Relaxed surfaces of ScZrBi2 (Pmma)

Miller indices refer to the conventional cell with roughly a = 6.9 Å, b = 4.2 Å, c = 7.3 Å. A slab's termination, or an adsorbate's site, needn't be the most stable one. Unless it was free, the lattice is the bulk crystal's, which may come from another functional.

A (011) slab with N added as an adsorbate (8 Bi, 1 N, 4 Sc and 4 Zr atoms), relaxed in RPBE with the first 8 atoms held:
17
Lattice="6.9039 0 0 0 8.7575 0 0 0 21.2867" pbc="T T F"
Bi 5.178 4.377 6.223
Bi 5.178 8.699 6.183
Sc 3.595 2.145 7.599
Sc 6.761 2.145 7.599
Zr 3.629 6.554 7.639
Zr 6.726 6.554 7.639
Bi 1.726 4.334 8.573
Bi 1.726 8.745 8.617
Bi 5.178 2.157 10.114
Bi 5.178 6.566 10.166
Sc 0.135 8.752 11.224
Sc 3.317 8.752 11.224
Zr 3.559 4.319 11.68
Zr 6.796 4.319 11.68
Bi 1.726 6.615 12.617
Bi 1.726 2.081 12.703
N 5.178 4.338 12.733

A (011) slab (8 Bi, 4 Sc and 4 Zr atoms), relaxed in RPBE with the first 8 atoms held:
16
Lattice="6.9039 0 0 0 8.7575 0 0 0 21.2867" pbc="T T F"
Bi 5.178 4.377 6.223
Bi 5.178 8.699 6.183
Sc 3.595 2.145 7.599
Sc 6.761 2.145 7.599
Zr 3.629 6.554 7.639
Zr 6.726 6.554 7.639
Bi 1.726 4.334 8.573
Bi 1.726 8.745 8.617
Bi 5.178 2.176 10.174
Bi 5.178 6.589 10.215
Sc 0.147 0.016 11.19
Sc 3.305 0.016 11.19
Zr 0.179 4.369 11.151
Zr 3.273 4.369 11.151
Bi 1.726 2.225 12.604
Bi 1.726 6.542 12.58
